Relaxed structures from a DFT study of vanadium (V, which isn't a vacancy) on Hf's site in HfO2 (P21/c)

They can include metastable forms and reference structures, such as a clean host or a free molecule. Learned potentials proposed many of the starting structures, and made any amorphous part.

A periodic cell (Hf47O96V, charge +1), relaxed in r2SCAN:
144
Lattice="-4.2421 10.3633 -5.2226 4.2421 10.3633 5.2226 11.0983 -5.1817 -5.2226" pbc="T T T"
Hf 7.739 7.551 -8.914
O 6.171 6.452 -7.941
O 6.659 3.957 -7.683
O 6.672 9.105 -7.723
O 8.453 1.78 -7.105
O 3.375 6.909 -7.022
O 8.486 6.905 -7.021
Hf 5.121 2.823 -6.761
Hf -0.016 7.978 -6.755
Hf 5.1 7.989 -6.742
Hf 7.314 0.222 -6.339
Hf 2.209 5.4 -6.315
Hf 7.307 5.4 -6.305
Hf 2.207 10.572 -6.321
Hf 7.307 10.576 -6.307
O 9.042 -0.839 -6.052
O 3.918 4.305 -6.024
O 9.04 4.315 -6.038
O -1.196 9.476 -6.011
O 3.918 9.495 -6.027
O 9.032 9.491 -6.036
O 5.749 1.321 -5.381
O 10.834 11.615 -5.4
O 10.875 -3.891 -5.33
O 10.843 1.343 -5.342
O 0.608 6.507 -5.331
O 5.737 6.517 -5.33
O 10.849 6.515 -5.337
O 0.602 11.668 -5.332
O 5.737 11.696 -5.329
O 6.229 3.845 -5.095
O 1.118 9.02 -5.112
O 6.228 9.032 -5.106
O 8.075 0.904 -4.462
O 2.926 6.044 -4.408
O 8.054 6.045 -4.402
O -2.184 11.191 -4.386
O 2.935 11.24 -4.418
O 8.06 11.237 -4.418
Hf -0.445 10.169 -4.159
Hf 9.791 10.173 -4.155
Hf 9.769 -0.214 -4.135
Hf 4.661 4.963 -4.128
Hf 9.774 4.973 -4.123
Hf 4.657 10.15 -4.129
Hf 9.811 15.285 -4.09
Hf 6.885 2.377 -3.706
Hf 11.993 2.378 -3.689
Hf 1.761 7.552 -3.706
Hf 6.884 7.56 -3.697
Hf 11.984 7.56 -3.7
Hf 1.767 12.737 -3.699
Hf 6.874 12.73 -3.689
V 12.135 12.693 -3.688
O -1.795 8.578 -3.451
O 8.594 -1.71 -3.424
O 3.477 3.454 -3.412
O 8.604 3.462 -3.414
O 8.603 8.645 -3.425
O 3.461 8.651 -3.413
O -1.627 13.801 -3.435
O 3.465 13.847 -3.391
O 8.581 13.829 -3.406
O 10.551 11.711 -2.833
O 5.309 1.259 -2.738
O 10.417 1.255 -2.725
O 0.151 6.447 -2.731
O 5.297 6.443 -2.722
O 10.433 6.444 -2.722
O 0.196 11.622 -2.731
O 5.293 11.63 -2.713
O 5.308 16.802 -2.726
O 5.798 -1.259 -2.506
O 0.682 3.93 -2.505
O 5.794 3.926 -2.496
O 10.923 3.928 -2.486
O 0.579 9.103 -2.524
O 5.784 9.11 -2.491
O 10.895 9.142 -2.508
O 0.672 14.296 -2.509
O 5.787 14.287 -2.482
O 2.5 1.701 -1.794
O 7.622 1.714 -1.813
O 12.725 1.724 -1.799
O 2.473 6.919 -1.799
O 7.621 6.901 -1.803
O 12.737 6.913 -1.795
O 2.49 12.1 -1.79
O 7.647 12.056 -1.818
O 2.498 17.253 -1.794
Hf -0.887 2.8 -1.516
Hf 4.229 2.806 -1.531
Hf 9.342 2.809 -1.518
Hf -0.894 7.986 -1.493
Hf 4.217 7.992 -1.52
Hf 9.338 7.989 -1.531
Hf -0.902 13.165 -1.524
Hf 4.206 13.186 -1.508
Hf 1.344 0.212 -1.082
Hf 1.323 5.399 -1.086
Hf 6.442 5.402 -1.091
Hf 11.588 5.389 -1.066
Hf 1.317 10.584 -1.085
Hf 6.442 10.585 -1.088
Hf 1.282 15.751 -1.138
O 3.04 4.312 -0.823
O 8.157 4.303 -0.797
O 13.349 4.314 -0.786
O 3.029 9.498 -0.807
O 8.152 9.478 -0.8
O 3.015 14.708 -0.746
O 4.864 6.511 -0.122
O 10.003 6.51 -0.115
O 4.87 11.705 -0.11
O 0.233 3.832 0.108
O 5.352 3.828 0.104
O 10.482 3.846 0.121
O 0.25 9.029 0.115
O 5.342 9.03 0.131
O 10.488 9.031 0.1
O 0.263 14.205 0.108
O 5.345 14.216 0.132
O 0.302 19.194 0.268
O 2.05 6.034 0.81
O 12.32 6.033 0.826
O 7.183 6.056 0.806
O 2.065 11.243 0.808
O 7.188 11.23 0.807
O 1.98 16.569 0.87
Hf 3.778 4.957 1.07
Hf 8.906 4.966 1.088
Hf 3.776 10.142 1.101
Hf 8.91 10.137 1.078
Hf 3.825 15.312 1.107
Hf 11.132 7.547 1.514
Hf 6.006 7.555 1.521
Hf 6.009 12.721 1.521
O 2.618 8.63 1.81
O 7.718 8.647 1.813
O 2.587 13.874 1.822
O 4.433 6.435 2.47
O 4.428 11.626 2.498
O 4.916 9.102 2.777
Hf 3.359 7.949 3.726

A periodic cell (Hf47O96V, net moment 1 μB), relaxed in r2SCAN:
144
Lattice="-4.2421 10.3633 -5.2226 4.2421 10.3633 5.2226 11.0983 -5.1817 -5.2226" pbc="T T T"
Hf 7.742 7.556 -8.919
O 6.178 6.437 -7.946
O 6.683 3.926 -7.716
O 6.671 9.108 -7.72
O 8.489 1.721 -7.104
O 3.375 6.908 -7.021
O 8.488 6.908 -7.021
Hf 5.129 2.812 -6.771
Hf -0.014 7.985 -6.751
Hf 5.1 7.99 -6.745
Hf 7.313 0.221 -6.334
Hf 2.206 5.395 -6.311
Hf 7.31 5.392 -6.319
Hf 2.196 10.577 -6.311
Hf 7.318 10.585 -6.31
O 9.039 -0.856 -6.042
O 3.925 4.308 -6.034
O 9.035 4.308 -6.035
O -1.185 9.499 -6.034
O 3.917 9.494 -6.028
O 9.043 9.508 -6.037
O 5.746 1.326 -5.357
O 10.86 -3.857 -5.332
O 10.847 1.343 -5.345
O 0.617 6.513 -5.333
O 5.741 6.514 -5.337
O 10.849 6.518 -5.337
O 0.612 11.683 -5.332
O 5.739 11.697 -5.333
O 10.854 11.684 -5.336
O 6.236 3.844 -5.108
O 1.115 9.024 -5.108
O 6.232 9.029 -5.11
O 8.072 0.897 -4.451
O 2.936 6.045 -4.411
O 8.054 6.043 -4.411
O -2.177 11.229 -4.406
O 2.938 11.237 -4.413
O 8.053 11.23 -4.41
Hf 9.774 -0.211 -4.138
Hf 4.663 4.96 -4.137
Hf 9.774 4.966 -4.129
Hf -0.48 10.14 -4.144
Hf 4.661 10.15 -4.133
Hf 9.795 10.178 -4.138
Hf 9.824 15.281 -4.12
Hf 6.878 2.374 -3.703
Hf 11.999 2.383 -3.69
Hf 1.763 7.553 -3.706
Hf 6.887 7.558 -3.702
Hf 11.984 7.556 -3.701
Hf 1.756 12.735 -3.697
Hf 6.877 12.735 -3.692
V 12.096 12.673 -3.654
O 8.598 -1.712 -3.422
O 3.479 3.456 -3.419
O 8.598 3.461 -3.415
O -1.752 8.616 -3.445
O 3.473 8.647 -3.419
O 8.606 8.644 -3.427
O -1.629 13.816 -3.426
O 3.471 13.833 -3.404
O 8.59 13.824 -3.418
O 10.496 11.667 -2.768
O 5.305 1.257 -2.731
O 10.422 1.258 -2.725
O 0.181 6.444 -2.731
O 5.302 6.44 -2.726
O 10.423 6.44 -2.724
O 0.188 11.615 -2.728
O 5.298 11.627 -2.717
O 5.309 16.799 -2.725
O 5.798 -1.256 -2.501
O 0.676 3.932 -2.5
O 5.793 3.924 -2.499
O 10.914 3.927 -2.49
O 0.617 9.1 -2.516
O 5.793 9.111 -2.499
O 10.904 9.122 -2.502
O 0.677 14.297 -2.497
O 5.789 14.286 -2.487
O 2.493 1.719 -1.797
O 7.621 1.713 -1.811
O 12.733 1.733 -1.791
O 2.492 6.915 -1.801
O 7.618 6.904 -1.802
O 12.731 6.911 -1.8
O 2.49 12.096 -1.792
O 7.638 12.073 -1.812
O 2.504 17.267 -1.798
Hf -0.888 2.803 -1.518
Hf 4.216 2.802 -1.525
Hf 9.34 2.808 -1.521
Hf -0.905 7.985 -1.528
Hf 4.224 7.992 -1.525
Hf 9.338 7.989 -1.528
Hf -0.894 13.175 -1.521
Hf 4.207 13.185 -1.51
Hf 1.319 0.195 -1.076
Hf 1.325 5.403 -1.087
Hf 6.438 5.398 -1.091
Hf 11.575 5.396 -1.071
Hf 1.314 10.579 -1.088
Hf 6.443 10.588 -1.09
Hf 1.3 15.779 -1.092
O 3.045 4.318 -0.814
O 8.156 4.307 -0.804
O 13.305 4.314 -0.802
O 3.037 9.498 -0.815
O 8.159 9.49 -0.809
O 3.027 14.703 -0.775
O 4.866 6.515 -0.115
O 9.99 6.512 -0.113
O 4.868 11.704 -0.112
O 0.243 3.847 0.113
O 5.354 3.839 0.112
O 10.474 3.846 0.119
O 0.25 9.032 0.114
O 5.353 9.029 0.113
O 10.483 9.027 0.106
O 0.253 14.211 0.115
O 5.345 14.218 0.126
O 0.292 19.339 0.147
O 2.059 6.044 0.812
O 7.18 6.049 0.807
O 12.315 6.04 0.816
O 2.063 11.235 0.806
O 7.182 11.228 0.809
O 1.999 16.476 0.856
Hf 3.785 4.963 1.086
Hf 8.901 4.964 1.09
Hf 3.782 10.144 1.09
Hf 8.908 10.14 1.082
Hf 3.786 15.331 1.104
Hf 11.134 7.543 1.516
Hf 6.005 7.557 1.522
Hf 6.003 12.729 1.527
O 2.619 8.64 1.808
O 7.727 8.637 1.799
O 2.599 13.841 1.809
O 4.432 6.44 2.495
O 4.424 11.619 2.499
O 4.929 9.105 2.729
Hf 3.377 7.982 3.732

A periodic cell (Hf47O96V, charge -1, net moment 2 μB), relaxed in r2SCAN:
144
Lattice="-4.2421 10.3633 -5.2226 4.2421 10.3633 5.2226 11.0983 -5.1817 -5.2226" pbc="T T T"
Hf 7.745 7.555 -8.922
O 6.176 6.44 -7.95
O 6.67 3.931 -7.728
O 6.667 9.111 -7.72
O 8.481 1.709 -7.073
O 3.372 6.911 -7.021
O 8.486 6.911 -7.02
Hf 5.123 2.802 -6.769
Hf -0.015 7.99 -6.747
Hf 5.096 7.99 -6.748
Hf 7.313 0.236 -6.34
Hf 2.202 5.391 -6.307
Hf 7.31 5.393 -6.324
Hf 2.19 10.581 -6.305
Hf 7.32 10.583 -6.309
O 9.036 -0.864 -6.04
O 3.927 4.317 -6.036
O 9.031 4.314 -6.034
O -1.18 9.511 -6.048
O 3.918 9.498 -6.032
O 9.038 9.507 -6.036
O 10.852 -3.846 -5.334
O 5.74 1.334 -5.332
O 10.85 1.335 -5.345
O 0.634 6.519 -5.339
O 5.742 6.515 -5.339
O 10.849 6.516 -5.336
O 0.625 11.703 -5.334
O 5.735 11.697 -5.336
O 10.834 11.695 -5.318
O 6.238 3.844 -5.112
O 1.119 9.027 -5.108
O 6.23 9.026 -5.111
O 8.059 0.88 -4.431
O 2.942 6.046 -4.41
O 8.051 6.043 -4.411
O -2.18 11.232 -4.41
O 2.936 11.23 -4.407
O 8.041 11.221 -4.403
Hf 9.773 -0.211 -4.143
Hf 4.662 4.96 -4.141
Hf 9.774 4.961 -4.136
Hf -0.484 10.117 -4.128
Hf 4.66 10.147 -4.135
Hf 9.801 10.184 -4.127
Hf 9.81 15.291 -4.133
Hf 6.874 2.371 -3.701
Hf 11.994 2.38 -3.699
Hf 1.761 7.553 -3.702
Hf 6.89 7.559 -3.702
Hf 11.987 7.554 -3.701
Hf 1.75 12.735 -3.692
Hf 6.876 12.735 -3.694
V 11.988 12.736 -3.649
O 8.598 -1.719 -3.424
O 3.482 3.456 -3.423
O 8.596 3.456 -3.42
O -1.657 8.623 -3.439
O 3.485 8.637 -3.424
O 8.608 8.642 -3.425
O -1.629 13.82 -3.423
O 3.48 13.817 -3.421
O 8.586 13.822 -3.424
O 5.301 1.255 -2.724
O 10.417 1.259 -2.728
O 0.201 6.437 -2.727
O 5.308 6.438 -2.727
O 10.417 6.437 -2.724
O 0.183 11.61 -2.722
O 5.297 11.62 -2.721
O 10.404 11.633 -2.713
O 5.307 16.798 -2.728
O 5.798 -1.254 -2.499
O 0.678 3.926 -2.491
O 5.794 3.924 -2.498
O 10.908 3.926 -2.496
O 0.674 9.099 -2.502
O 5.798 9.111 -2.5
O 10.917 9.11 -2.501
O 0.679 14.295 -2.491
O 5.789 14.288 -2.496
O 2.491 1.731 -1.795
O 7.616 1.719 -1.804
O 12.725 1.734 -1.791
O 2.507 6.906 -1.8
O 7.616 6.911 -1.797
O 12.727 6.907 -1.799
O 2.493 12.09 -1.793
O 7.613 12.094 -1.797
O 2.511 17.275 -1.813
Hf -0.926 7.98 -1.563
Hf -0.888 2.807 -1.522
Hf 4.213 2.805 -1.52
Hf 9.339 2.806 -1.524
Hf 4.227 7.991 -1.526
Hf 9.342 7.994 -1.528
Hf -0.887 13.181 -1.518
Hf 4.215 13.178 -1.515
Hf 1.317 0.197 -1.078
Hf 1.323 5.402 -1.089
Hf 6.438 5.398 -1.09
Hf 11.563 5.398 -1.078
Hf 1.315 10.572 -1.089
Hf 6.441 10.589 -1.087
Hf 1.325 15.8 -1.046
O 3.05 4.321 -0.807
O 8.159 4.314 -0.813
O 13.276 4.309 -0.809
O 3.047 9.498 -0.816
O 8.163 9.503 -0.815
O 3.042 14.687 -0.811
O 4.867 6.518 -0.112
O 9.982 6.513 -0.114
O 4.863 11.7 -0.111
O 0.247 3.848 0.116
O 10.468 3.844 0.115
O 5.359 3.85 0.117
O 0.245 9.03 0.113
O 5.359 9.029 0.109
O 10.473 9.024 0.11
O 0.247 14.206 0.118
O 5.355 14.214 0.114
O 0.258 19.383 0.105
O 2.064 6.047 0.816
O 7.179 6.044 0.807
O 12.304 6.042 0.813
O 2.059 11.22 0.812
O 7.175 11.228 0.815
O 2.056 16.427 0.814
Hf 3.791 4.966 1.099
Hf 8.899 4.962 1.089
Hf 3.784 10.141 1.09
Hf 8.905 10.146 1.084
Hf 3.744 15.355 1.086
Hf 11.127 7.546 1.517
Hf 6.005 7.555 1.524
Hf 5.994 12.743 1.527
O 2.617 8.636 1.804
O 7.732 8.634 1.79
O 2.617 13.804 1.797
O 4.432 6.445 2.506
O 4.427 11.611 2.5
O 4.931 9.103 2.717
Hf 3.374 7.984 3.73
